Relaxed structures from a DFT study of RuCp2 adsorbed on fluorinated β-Ga2O3(010), with 2.9 terminal F and 8.7 bridging F per nm²

They can include metastable forms and reference structures, such as a clean host or a free molecule. Learned potentials proposed many of the starting structures, and made any amorphous part.

A slab (C10F32Ga48H10O56Ru), relaxed in r2SCAN+rVV10 with the first 48 atoms held:
157
Lattice="11.595 0 0 -2.9132 11.8541 0 0 0 31" pbc="T T F"
F 0.421 1.846 5.002
F 6.207 1.847 5.006
F 2.45 10.017 5.001
F 8.243 10.016 5
F 1.438 5.93 5.186
F 7.235 5.929 5.186
F 4.337 5.929 5.371
F 10.134 5.93 5.371
Ga 0.072 5.023 6.224
Ga 5.868 5.022 6.224
Ga 2.802 6.839 6.224
Ga 8.6 6.838 6.224
F 1.545 0.019 6.572
F 7.342 0.02 6.572
Ga 1.179 1.976 6.566
Ga 6.975 1.976 6.567
O 1.456 3.825 6.609
F 4.438 3.794 6.647
O 7.253 3.825 6.608
F 10.237 3.793 6.646
O 1.418 8.035 6.608
O 7.216 8.034 6.609
F -1.565 8.067 6.646
F 4.232 8.066 6.645
Ga 1.692 9.885 6.566
Ga 7.489 9.884 6.566
F 1.327 11.842 6.574
F 7.125 11.844 6.573
O 0.003 5.939 7.832
O 2.871 5.923 7.832
O 5.801 5.938 7.832
O 8.669 5.922 7.832
O 2.711 2.022 7.922
O 8.508 2.022 7.923
Ga 2.882 4.02 7.894
Ga 8.68 4.019 7.893
Ga -0.009 7.841 7.893
Ga 5.79 7.84 7.894
O 0.161 9.838 7.921
O 5.959 9.839 7.92
Ga 4.268 1.071 8.055
Ga 10.066 1.071 8.054
O 0.104 1.823 8.086
O 5.9 1.823 8.087
O 2.77 10.037 8.085
O 8.567 10.038 8.085
Ga -1.396 10.79 8.053
Ga 4.402 10.79 8.053
Ga -0.041 4.833 9.302
Ga 5.758 4.841 9.316
Ga 2.907 7.001 9.332
Ga 8.708 7.014 9.316
O 4.147 3.974 9.409
O 9.949 3.954 9.37
O -1.288 7.901 9.37
O 4.514 7.879 9.374
Ga 1.351 1.874 9.548
O 7.325 3.834 9.469
O 1.542 3.858 9.47
O 1.343 8.015 9.469
O 7.131 8.007 9.463
O 4.257 0.065 9.586
O 10.068 0.059 9.578
Ga 7.14 1.831 9.57
Ga 1.548 10.008 9.569
Ga 7.324 10.003 9.555
O -1.389 11.815 9.578
O 4.406 11.775 9.623
O 0.056 5.888 10.819
O 8.608 5.972 10.844
Ga 8.755 4.054 10.881
O 5.84 5.851 10.865
O 2.811 5.998 10.89
Ga -0.107 7.801 10.882
Ga 5.693 7.777 10.88
O 2.796 2.105 10.992
O 8.577 2.066 10.991
Ga 2.985 4.09 10.955
O 0.087 9.775 10.971
O 5.885 9.777 10.984
Ga 4.359 1.08 11.129
Ga 10.166 1.096 11.104
O 5.981 1.923 11.097
O 0.165 1.998 11.055
O 2.708 9.922 11.088
O 8.519 9.887 11.059
Ga -1.476 10.783 11.109
Ga 4.318 10.793 11.224
O 10.012 4.114 12.341
Ga 0.046 4.867 12.324
Ga 5.831 4.835 12.389
Ga 2.832 7.018 12.419
Ga 8.634 6.971 12.375
O -1.336 7.732 12.382
O 4.467 7.757 12.37
Ga 1.439 1.931 12.521
O 1.601 3.936 12.53
O 7.4 3.908 12.528
O 4.164 4.17 12.523
O 7.08 7.916 12.474
O 1.263 7.952 12.521
Ga 7.246 9.952 12.521
O 1.426 0.027 12.588
O 4.254 0.01 12.611
O 10.142 0.004 12.578
Ga 7.226 1.846 12.611
Ga 1.447 9.971 12.577
O 4.349 11.794 12.798
F 5.668 2.125 13.743
O 2.813 2.137 13.849
O 8.664 2.126 13.843
F -0.12 2.159 13.782
F 0.073 5.921 13.824
Ga 5.605 7.909 13.835
F 2.928 9.746 13.78
O 5.918 9.724 13.838
F 8.779 9.672 13.804
O -0.029 9.771 13.816
Ga 8.938 3.957 13.851
F 5.936 5.937 13.874
F 8.605 5.923 13.89
Ga -0.213 7.919 13.864
F 2.793 6.006 13.956
Ga 3.052 3.993 14.078
Ga 4.104 0.898 14.228
Ga 10.06 0.916 14.182
Ga -1.443 10.936 14.182
Ga 4.514 10.803 14.455
H 0.709 3.963 14.809
F 11.581 0.006 15.047
H 5.644 3.886 14.99
F 2.622 0.03 15.296
F 8.914 0.052 15.307
F 5.28 0.203 15.338
F 9.704 4.109 15.431
F 4.877 7.725 15.421
F -0.593 7.684 15.559
C 1.091 3.973 15.812
C 5.251 3.957 15.988
F 4.118 10.371 16.093
H 1.222 1.783 16.278
H 1.105 6.161 16.302
H 5.089 6.17 16.341
H 5.198 1.793 16.598
C 1.269 2.805 16.618
C 1.231 5.14 16.626
Ru 3.135 3.994 16.711
C 5.018 5.162 16.721
C 5.039 2.833 16.844
C 1.503 3.256 17.943
C 1.481 4.69 17.946
C 4.667 4.78 18.04
C 4.671 3.349 18.114
H 1.68 2.623 18.798
H 1.64 5.325 18.804
H 4.421 5.458 18.842
H 4.438 2.755 18.984

A slab (C10F32Ga48H10O56Ru), relaxed in r2SCAN+rVV10 with the first 48 atoms held:
157
Lattice="11.595 0 0 -2.9132 11.8541 0 0 0 31" pbc="T T F"
F 0.421 1.846 5.002
F 6.207 1.847 5.006
F 2.45 10.017 5.001
F 8.243 10.016 5
F 1.438 5.93 5.186
F 7.235 5.929 5.186
F 4.337 5.929 5.371
F 10.134 5.93 5.371
Ga 0.072 5.023 6.224
Ga 5.868 5.022 6.224
Ga 2.802 6.839 6.224
Ga 8.6 6.838 6.224
F 1.545 0.019 6.572
F 7.342 0.02 6.572
Ga 1.179 1.976 6.566
Ga 6.975 1.976 6.567
O 1.456 3.825 6.609
F 4.438 3.794 6.647
O 7.253 3.825 6.608
F 10.237 3.793 6.646
O 1.418 8.035 6.608
O 7.216 8.034 6.609
F -1.565 8.067 6.646
F 4.232 8.066 6.645
Ga 1.692 9.885 6.566
Ga 7.489 9.884 6.566
F 1.327 11.842 6.574
F 7.125 11.844 6.573
O 0.003 5.939 7.832
O 2.871 5.923 7.832
O 5.801 5.938 7.832
O 8.669 5.922 7.832
O 2.711 2.022 7.922
O 8.508 2.022 7.923
Ga 2.882 4.02 7.894
Ga 8.68 4.019 7.893
Ga -0.009 7.841 7.893
Ga 5.79 7.84 7.894
O 0.161 9.838 7.921
O 5.959 9.839 7.92
Ga 4.268 1.071 8.055
Ga 10.066 1.071 8.054
O 0.104 1.823 8.086
O 5.9 1.823 8.087
O 2.77 10.037 8.085
O 8.567 10.038 8.085
Ga -1.396 10.79 8.053
Ga 4.402 10.79 8.053
Ga 5.765 4.85 9.322
Ga -0.032 4.851 9.322
Ga 2.906 7.01 9.322
Ga 8.704 7.009 9.323
O 4.16 3.969 9.376
O 9.958 3.97 9.374
O -1.287 7.891 9.375
O 4.511 7.891 9.372
O 1.539 3.847 9.474
O 7.337 3.848 9.474
O 1.334 8.013 9.473
O 7.131 8.013 9.473
O 4.265 0.061 9.591
O 10.062 0.062 9.591
Ga 1.341 1.857 9.562
Ga 7.139 1.857 9.563
Ga 1.532 10.003 9.561
Ga 7.331 10.004 9.56
O -1.391 11.799 9.59
O 4.406 11.799 9.59
Ga 2.99 4.075 10.892
Ga 8.788 4.075 10.89
O 0.066 5.873 10.865
O 5.864 5.871 10.866
O 2.808 5.987 10.865
O 8.605 5.988 10.867
Ga -0.117 7.786 10.89
Ga 5.682 7.784 10.887
O 2.793 2.085 10.989
O 8.589 2.085 10.991
O 0.081 9.776 10.989
O 5.88 9.776 10.99
Ga 4.365 1.082 11.133
Ga 10.161 1.08 11.135
O 0.172 1.959 11.084
O 5.971 1.962 11.086
O 2.7 9.901 11.082
O 8.499 9.897 11.08
Ga -1.491 10.779 11.133
Ga 4.306 10.779 11.132
O 4.227 4.114 12.374
O 10.027 4.111 12.366
Ga 0.063 4.862 12.398
Ga 5.86 4.861 12.399
Ga 2.812 6.999 12.398
Ga 8.609 6.998 12.401
O -1.352 7.744 12.373
O 4.441 7.755 12.356
O 1.617 3.908 12.538
O 7.416 3.911 12.545
O 7.052 7.948 12.541
O 1.257 7.952 12.537
O 1.465 0.011 12.628
O 7.263 0.01 12.628
Ga 1.451 1.912 12.564
Ga 7.248 1.913 12.565
Ga 1.424 9.95 12.561
Ga 7.219 9.944 12.558
O 7.21 11.845 12.628
O 1.416 11.851 12.628
F -0.107 2.134 13.816
F 5.693 2.142 13.82
F 2.982 9.726 13.807
F 8.791 9.716 13.793
O 2.877 2.111 13.857
O 8.675 2.107 13.857
Ga 3.144 3.959 13.887
Ga 8.956 3.95 13.883
F 0.09 5.942 13.882
F 2.776 5.915 13.877
F 8.586 5.914 13.886
F 5.877 5.952 13.883
Ga -0.265 7.902 13.881
Ga 5.504 7.905 13.881
O 5.803 9.745 13.869
O 0.002 9.751 13.856
Ga 4.263 0.912 14.235
Ga 10.059 0.905 14.237
Ga 4.413 10.949 14.235
Ga -1.38 10.952 14.237
F 5.796 0.002 15.094
F 8.68 11.847 15.09
F 2.901 0.004 15.279
F 8.691 0.001 15.278
F 9.746 4.1 15.438
F 4.604 7.756 15.376
F 3.88 4.121 15.465
F -0.991 7.754 15.467
H 7.769 8.947 15.731
H 7.132 5.386 15.848
C 7.666 8.985 16.805
C 7.033 5.421 16.921
H 5.479 9.359 17.111
H 4.853 5.83 17.177
H -1.837 8.598 17.492
C 6.462 9.228 17.535
H 9.124 5.077 17.625
C 5.818 5.665 17.63
C 8.733 8.82 17.743
C 8.09 5.265 17.869
Ru 7.241 7.264 18.062
C 6.784 9.215 18.927
C 6.124 5.657 19.025
C 8.185 8.964 19.055
C 7.526 5.411 19.173
H 6.089 9.363 19.739
H 5.421 5.814 19.828
H 8.733 8.891 19.981
H 8.063 5.348 20.106

A slab (F32Ga48O56), relaxed in r2SCAN+rVV10 with the first 48 atoms held:
136
Lattice="11.595 0 0 -2.9132 11.8541 0 0 0 27" pbc="T T F"
F 0.421 1.846 5.002
F 6.207 1.847 5.006
F 2.45 10.017 5.001
F 8.243 10.016 5
F 1.438 5.93 5.186
F 7.235 5.929 5.186
F 4.337 5.929 5.371
F 10.134 5.93 5.371
Ga 0.072 5.023 6.224
Ga 5.868 5.022 6.224
Ga 2.802 6.839 6.224
Ga 8.6 6.838 6.224
F 1.545 0.019 6.572
F 7.342 0.02 6.572
Ga 1.179 1.976 6.566
Ga 6.975 1.976 6.567
O 1.456 3.825 6.609
F 4.438 3.794 6.647
O 7.253 3.825 6.608
F 10.237 3.793 6.646
O 1.418 8.035 6.608
O 7.216 8.034 6.609
F -1.565 8.067 6.646
F 4.232 8.066 6.645
Ga 1.692 9.885 6.566
Ga 7.489 9.884 6.566
F 1.327 11.842 6.574
F 7.125 11.844 6.573
O 0.003 5.939 7.832
O 2.871 5.923 7.832
O 5.801 5.938 7.832
O 8.669 5.922 7.832
O 2.711 2.022 7.922
O 8.508 2.022 7.923
Ga 2.882 4.02 7.894
Ga 8.68 4.019 7.893
Ga -0.009 7.841 7.893
Ga 5.79 7.84 7.894
O 0.161 9.838 7.921
O 5.959 9.839 7.92
Ga 4.268 1.071 8.055
Ga 10.066 1.071 8.054
O 0.104 1.823 8.086
O 5.9 1.823 8.087
O 2.77 10.037 8.085
O 8.567 10.038 8.085
Ga -1.396 10.79 8.053
Ga 4.402 10.79 8.053
O 4.171 3.96 9.35
Ga -0.049 4.847 9.312
Ga 5.781 4.842 9.305
Ga 2.911 7.019 9.327
Ga 8.709 7.012 9.323
O 9.953 3.955 9.371
O -1.283 7.897 9.373
O 4.519 7.886 9.384
O 7.334 3.828 9.466
O 1.538 3.852 9.453
O 1.345 8.026 9.477
O 7.135 8.013 9.47
O 4.249 0.071 9.592
O 10.068 0.051 9.577
Ga 1.337 1.849 9.552
Ga 7.146 1.824 9.574
Ga 1.55 10.015 9.578
Ga 7.328 9.999 9.567
O -1.389 11.801 9.589
O 4.404 11.768 9.626
Ga 2.977 4.092 10.81
O 0.077 5.893 10.83
O 5.861 5.865 10.838
O 8.618 5.971 10.85
Ga 8.768 4.046 10.891
O 2.81 6.002 10.888
Ga -0.107 7.808 10.889
Ga 5.697 7.784 10.905
O 2.782 2.104 11.015
O 8.585 2.055 10.981
O 0.086 9.78 10.998
O 5.881 9.774 11.001
Ga 4.361 1.087 11.135
Ga 10.153 1.069 11.117
O 5.989 1.914 11.099
O 0.156 1.97 11.052
O 2.695 9.944 11.107
O 8.512 9.894 11.081
Ga -1.483 10.787 11.138
Ga 4.318 10.801 11.243
O 4.233 4.114 12.291
O 10.028 4.109 12.349
Ga 5.898 4.83 12.347
O 1.564 3.927 12.447
Ga 0.015 4.927 12.372
Ga 2.832 7.032 12.423
Ga 8.627 6.97 12.391
O -1.322 7.691 12.38
O 4.475 7.715 12.408
Ga 1.392 1.919 12.535
O 7.443 3.889 12.486
O 7.069 7.904 12.508
O 1.47 0.046 12.621
O 10.159 0.002 12.608
Ga 7.235 1.855 12.624
O 1.27 7.938 12.558
Ga 7.233 9.944 12.566
Ga 1.441 10.004 12.609
O 4.248 0.068 12.651
O 4.344 11.81 12.807
Ga 3.029 4.01 13.643
F 5.652 2.271 13.745
O 8.685 2.122 13.841
F -0.083 2.169 13.796
F 2.918 9.747 13.771
O 5.875 9.709 13.848
F 8.802 9.701 13.784
O -0.02 9.765 13.836
Ga 8.963 3.95 13.877
F 5.896 5.836 13.853
F 0.179 5.928 13.885
F 8.585 5.894 13.88
Ga -0.251 7.919 13.895
Ga 5.593 7.887 13.915
O 2.844 2.272 14.027
F 2.887 5.825 13.976
Ga 10.083 0.92 14.22
Ga -1.404 10.954 14.231
Ga 4.209 0.98 14.271
Ga 4.479 10.836 14.497
F 0.038 0.014 15.058
F 2.765 0.075 15.239
F 5.524 0.244 15.213
F 8.918 0.041 15.31
F 9.805 4.103 15.399
F 4.871 7.496 15.442
F -0.984 7.718 15.458
F 4.15 10.227 16.086
